Relaxed structures from a DFT study of these cases:
- the reaction hexyne → C6H9* + H* (by C-H scission; hexyne = 3-hexyne) on bare Mo(110)
- 3-hexyne adsorbed on bare Mo(110)

They can include metastable forms and reference structures, such as a clean host or a free molecule. Learned potentials proposed many of the starting structures, and made any amorphous part.

A slab (C6H10Mo64), relaxed in r2SCAN+rVV10 with the first 32 atoms held:
80
Lattice="10.8912 0 0 -3.6304 10.2683 0 0 0 30" pbc="T T F"
Mo 0.908 1.284 6
Mo 3.63 1.284 6
Mo 6.353 1.284 6
Mo 9.076 1.284 6
Mo 0 3.851 6
Mo 2.723 3.851 6
Mo 5.446 3.851 6
Mo 8.168 3.851 6
Mo -0.908 6.418 6
Mo 1.815 6.418 6
Mo 4.538 6.418 6
Mo 7.261 6.418 6
Mo -1.815 8.985 6
Mo 0.908 8.985 6
Mo 3.63 8.985 6
Mo 6.353 8.985 6
Mo 0 0 8.223
Mo 2.723 0 8.223
Mo 5.446 0 8.223
Mo 8.168 0 8.223
Mo -0.908 2.567 8.223
Mo 1.815 2.567 8.223
Mo 4.538 2.567 8.223
Mo 7.261 2.567 8.223
Mo -1.815 5.134 8.223
Mo 0.908 5.134 8.223
Mo 3.63 5.134 8.223
Mo 6.353 5.134 8.223
Mo -2.723 7.701 8.223
Mo 0 7.701 8.223
Mo 2.723 7.701 8.223
Mo 5.446 7.701 8.223
Mo 2.708 3.831 10.433
Mo 8.171 3.849 10.444
Mo 0.905 8.986 10.445
Mo 6.367 9.004 10.433
Mo 0.908 1.283 10.459
Mo 3.63 1.287 10.455
Mo 6.354 1.284 10.451
Mo 9.076 1.28 10.454
Mo 0.003 3.85 10.454
Mo 5.438 3.854 10.465
Mo -0.907 6.418 10.451
Mo 1.821 6.414 10.465
Mo 4.538 6.418 10.467
Mo 7.255 6.422 10.464
Mo -1.818 8.985 10.455
Mo 3.637 8.98 10.465
Mo 2.72 0.003 12.586
Mo 5.445 0.012 12.573
Mo 8.161 0.01 12.588
Mo -0.905 2.564 12.587
Mo 1.829 2.588 12.582
Mo 4.545 2.557 12.588
Mo 7.261 2.555 12.572
Mo -1.803 5.137 12.571
Mo 0.896 5.136 12.587
Mo 3.613 5.117 12.64
Mo -2.712 7.698 12.587
Mo -0.011 7.699 12.571
Mo 5.463 7.719 12.639
Mo 7.246 10.246 12.583
Mo 6.366 5.123 12.666
Mo 2.71 7.712 12.667
C 5.116 6.012 14.156
C 3.962 6.824 14.158
H 6.75 4.876 14.965
H 2.334 7.962 14.974
C 5.874 5.463 15.342
C 3.209 7.373 15.348
H 4.586 3.756 15.668
H 4.501 9.077 15.673
H 6.336 6.287 15.897
H 2.749 6.549 15.903
C 5.06 4.551 16.251
C 4.029 8.281 16.256
H 4.272 5.107 16.763
H 4.817 7.723 16.763
H 5.698 4.09 17.007
H 3.394 8.741 17.016

A slab (C6H10Mo64), relaxed in r2SCAN+rVV10 with the first 32 atoms held:
80
Lattice="10.8912 0 0 -3.6304 10.2683 0 0 0 30" pbc="T T F"
Mo 0.908 1.284 6
Mo 3.63 1.284 6
Mo 6.353 1.284 6
Mo 9.076 1.284 6
Mo 0 3.851 6
Mo 2.723 3.851 6
Mo 5.446 3.851 6
Mo 8.168 3.851 6
Mo -0.908 6.418 6
Mo 1.815 6.418 6
Mo 4.538 6.418 6
Mo 7.261 6.418 6
Mo -1.815 8.985 6
Mo 0.908 8.985 6
Mo 3.63 8.985 6
Mo 6.353 8.985 6
Mo 0 0 8.223
Mo 2.723 0 8.223
Mo 5.446 0 8.223
Mo 8.168 0 8.223
Mo -0.908 2.567 8.223
Mo 1.815 2.567 8.223
Mo 4.538 2.567 8.223
Mo 7.261 2.567 8.223
Mo -1.815 5.134 8.223
Mo 0.908 5.134 8.223
Mo 3.63 5.134 8.223
Mo 6.353 5.134 8.223
Mo -2.723 7.701 8.223
Mo 0 7.701 8.223
Mo 2.723 7.701 8.223
Mo 5.446 7.701 8.223
Mo 3.616 1.265 10.432
Mo 9.076 1.283 10.446
Mo 0 3.85 10.449
Mo 1.812 6.42 10.446
Mo 7.273 6.438 10.434
Mo 0.909 1.284 10.453
Mo 6.344 1.288 10.462
Mo 2.726 3.846 10.462
Mo 5.448 3.849 10.465
Mo 8.16 3.858 10.465
Mo -0.911 6.417 10.457
Mo 4.544 6.416 10.464
Mo -1.815 8.985 10.459
Mo 0.908 8.987 10.458
Mo 3.633 8.984 10.45
Mo 6.356 8.984 10.454
Mo 2.736 0.016 12.582
Mo -0.893 2.574 12.568
Mo 1.804 2.58 12.589
Mo 4.516 2.556 12.637
Mo -1.807 5.136 12.584
Mo 0.911 5.134 12.576
Mo 3.628 5.142 12.648
Mo -0.005 7.707 12.588
Mo 2.728 7.699 12.581
Mo 5.432 7.712 12.591
Mo 8.151 7.677 12.585
Mo -3.626 10.265 12.584
Mo 1.821 10.261 12.585
Mo 4.539 10.255 12.569
Mo 7.275 2.563 12.664
Mo 6.348 5.151 12.65
C 5.999 3.435 14.139
C 4.844 4.256 14.214
H 7.759 2.412 14.841
C 6.839 2.901 15.275
H 2.246 3.87 15.446
H 3.866 5.692 15.484
H 5.672 1.107 15.6
C 4.258 4.671 15.56
H 7.259 3.741 15.842
H 3.432 2.701 16.012
C 3.144 3.752 16.061
C 6.178 1.877 16.19
H 5.074 4.719 16.293
H 6.925 1.39 16.819
H 5.44 2.348 16.839
H 2.881 3.994 17.093

A slab (C6H10Mo64), relaxed in r2SCAN+rVV10 with the first 32 atoms held:
80
Lattice="10.8912 0 0 -3.6304 10.2683 0 0 0 30" pbc="T T F"
Mo 0.908 1.284 6
Mo 3.63 1.284 6
Mo 6.353 1.284 6
Mo 9.076 1.284 6
Mo 0 3.851 6
Mo 2.723 3.851 6
Mo 5.446 3.851 6
Mo 8.168 3.851 6
Mo -0.908 6.418 6
Mo 1.815 6.418 6
Mo 4.538 6.418 6
Mo 7.261 6.418 6
Mo -1.815 8.985 6
Mo 0.908 8.985 6
Mo 3.63 8.985 6
Mo 6.353 8.985 6
Mo 0 0 8.223
Mo 2.723 0 8.223
Mo 5.446 0 8.223
Mo 8.168 0 8.223
Mo -0.908 2.567 8.223
Mo 1.815 2.567 8.223
Mo 4.538 2.567 8.223
Mo 7.261 2.567 8.223
Mo -1.815 5.134 8.223
Mo 0.908 5.134 8.223
Mo 3.63 5.134 8.223
Mo 6.353 5.134 8.223
Mo -2.723 7.701 8.223
Mo 0 7.701 8.223
Mo 2.723 7.701 8.223
Mo 5.446 7.701 8.223
Mo 3.626 1.277 10.443
Mo 6.369 1.272 10.44
Mo 9.09 1.28 10.444
Mo -0.917 6.418 10.449
Mo 1.795 6.429 10.436
Mo 4.545 6.426 10.439
Mo 0.904 8.984 10.442
Mo 3.63 8.986 10.444
Mo 0.908 1.287 10.459
Mo 0.004 3.846 10.466
Mo 2.723 3.841 10.475
Mo 5.442 3.86 10.474
Mo 8.166 3.856 10.461
Mo 7.258 6.412 10.46
Mo -1.821 8.977 10.459
Mo 6.358 8.989 10.46
Mo 0.028 0.028 12.587
Mo 5.452 0.01 12.595
Mo 4.64 2.467 12.636
Mo 7.352 2.5 12.565
Mo -0.884 2.568 12.592
Mo 9.055 5.125 12.584
Mo 0.821 5.192 12.596
Mo 3.511 5.263 12.615
Mo -0.012 7.705 12.594
Mo 2.709 7.703 12.593
Mo 5.437 7.715 12.57
Mo 8.137 7.672 12.59
Mo -0.894 10.249 12.571
Mo 4.551 10.263 12.598
Mo 1.91 2.622 12.684
Mo 6.26 5.055 12.703
C 3.401 3.598 14.087
C 4.726 4.161 14.077
H 6.639 4.812 14.859
H 1.856 2.453 15.085
C 5.635 4.467 15.246
H 0.956 4.706 15.217
C 2.578 3.27 15.319
H 4.776 6.401 15.705
H 5.895 3.532 15.757
C 1.781 4.438 15.893
H 2.394 5.328 16.024
H 3.237 2.819 16.071
C 5.153 5.522 16.234
H 1.331 4.168 16.851
H 4.356 5.13 16.866
H 5.973 5.837 16.882

A slab (C6H10Mo64), relaxed in r2SCAN+rVV10 with the first 32 atoms held:
80
Lattice="10.8912 0 0 -3.6304 10.2683 0 0 0 30" pbc="T T F"
Mo 0.908 1.284 6
Mo 3.63 1.284 6
Mo 6.353 1.284 6
Mo 9.076 1.284 6
Mo 0 3.851 6
Mo 2.723 3.851 6
Mo 5.446 3.851 6
Mo 8.168 3.851 6
Mo -0.908 6.418 6
Mo 1.815 6.418 6
Mo 4.538 6.418 6
Mo 7.261 6.418 6
Mo -1.815 8.985 6
Mo 0.908 8.985 6
Mo 3.63 8.985 6
Mo 6.353 8.985 6
Mo 0 0 8.223
Mo 2.723 0 8.223
Mo 5.446 0 8.223
Mo 8.168 0 8.223
Mo -0.908 2.567 8.223
Mo 1.815 2.567 8.223
Mo 4.538 2.567 8.223
Mo 7.261 2.567 8.223
Mo -1.815 5.134 8.223
Mo 0.908 5.134 8.223
Mo 3.63 5.134 8.223
Mo 6.353 5.134 8.223
Mo -2.723 7.701 8.223
Mo 0 7.701 8.223
Mo 2.723 7.701 8.223
Mo 5.446 7.701 8.223
Mo 3.629 1.284 10.443
Mo 6.354 1.283 10.443
Mo 2.717 3.845 10.442
Mo 5.465 3.838 10.434
Mo 8.181 3.848 10.446
Mo -1.827 8.987 10.446
Mo 0.888 8.998 10.436
Mo 3.636 8.99 10.442
Mo 0.902 1.277 10.46
Mo 9.081 1.29 10.459
Mo 0.002 3.855 10.461
Mo -0.904 6.412 10.465
Mo 1.816 6.409 10.473
Mo 4.537 6.427 10.475
Mo 7.258 6.423 10.466
Mo 6.351 8.979 10.461
Mo 2.713 0.005 12.597
Mo 8.159 0.018 12.569
Mo 1.827 2.549 12.571
Mo -0.878 2.595 12.589
Mo 4.548 2.571 12.594
Mo 7.274 2.565 12.596
Mo 3.75 5.018 12.622
Mo -1.791 5.139 12.594
Mo 6.442 5.07 12.578
Mo 8.147 7.695 12.592
Mo -0.089 7.763 12.579
Mo 2.604 7.815 12.624
Mo 7.231 10.243 12.589
Mo 1.803 10.264 12.593
Mo 0.995 5.202 12.7
Mo 5.354 7.633 12.703
C 2.519 6.119 14.075
C 3.829 6.709 14.079
H 0.742 5.182 14.903
H 5.609 7.617 14.924
C 1.662 5.731 15.257
C 4.683 7.076 15.27
H 5.683 5.167 15.501
H 0.632 7.62 15.504
H 2.181 4.975 15.854
H 4.168 7.829 15.874
C 5.148 5.898 16.117
C 1.179 6.894 16.114
H 4.299 5.385 16.572
H 2.02 7.416 16.574
H 5.817 6.231 16.912
H 0.515 6.542 16.906

A slab (C6H10Mo64), relaxed in r2SCAN+rVV10 with the first 32 atoms held:
80
Lattice="10.8912 0 0 -3.6304 10.2683 0 0 0 30" pbc="T T F"
Mo 0.908 1.284 6
Mo 3.63 1.284 6
Mo 6.353 1.284 6
Mo 9.076 1.284 6
Mo 0 3.851 6
Mo 2.723 3.851 6
Mo 5.446 3.851 6
Mo 8.168 3.851 6
Mo -0.908 6.418 6
Mo 1.815 6.418 6
Mo 4.538 6.418 6
Mo 7.261 6.418 6
Mo -1.815 8.985 6
Mo 0.908 8.985 6
Mo 3.63 8.985 6
Mo 6.353 8.985 6
Mo 0 0 8.223
Mo 2.723 0 8.223
Mo 5.446 0 8.223
Mo 8.168 0 8.223
Mo -0.908 2.567 8.223
Mo 1.815 2.567 8.223
Mo 4.538 2.567 8.223
Mo 7.261 2.567 8.223
Mo -1.815 5.134 8.223
Mo 0.908 5.134 8.223
Mo 3.63 5.134 8.223
Mo 6.353 5.134 8.223
Mo -2.723 7.701 8.223
Mo 0 7.701 8.223
Mo 2.723 7.701 8.223
Mo 5.446 7.701 8.223
Mo 6.356 1.285 10.447
Mo 2.712 3.829 10.428
Mo -0.907 6.416 10.444
Mo 1.811 6.398 10.443
Mo 3.644 8.994 10.448
Mo 6.367 9.002 10.428
Mo 0.905 1.285 10.456
Mo 3.632 1.283 10.457
Mo 9.075 1.281 10.461
Mo -0.001 3.848 10.459
Mo 5.44 3.854 10.466
Mo 8.169 3.85 10.451
Mo 4.534 6.42 10.466
Mo 7.258 6.421 10.465
Mo -1.813 8.986 10.456
Mo 0.912 8.981 10.457
Mo 2.7 0.019 12.601
Mo 5.445 0.011 12.623
Mo 8.158 0.001 12.579
Mo -0.906 2.569 12.587
Mo 1.832 2.587 12.578
Mo 4.55 2.553 12.585
Mo 7.254 2.563 12.58
Mo -1.809 5.142 12.58
Mo 0.903 5.147 12.574
Mo 3.627 5.117 12.636
Mo -2.705 7.696 12.584
Mo -0.004 7.697 12.619
Mo 5.471 7.705 12.629
Mo 7.252 10.245 12.578
Mo 6.365 5.129 12.668
Mo 2.705 7.731 12.67
H 0.341 9.386 13.716
C 3.942 6.797 14.121
C 5.122 6.022 14.187
C 3.009 7.553 14.915
H 6.647 5.027 15.336
H 2.184 6.98 15.338
H 4.328 9.212 15.343
C 5.719 5.595 15.515
H 4.474 3.85 15.8
C 3.478 8.687 15.794
H 2.683 9.418 15.961
H 6.026 6.496 16.059
C 4.76 4.753 16.346
H 3.848 5.312 16.568
H 3.801 8.319 16.776
H 5.221 4.454 17.288
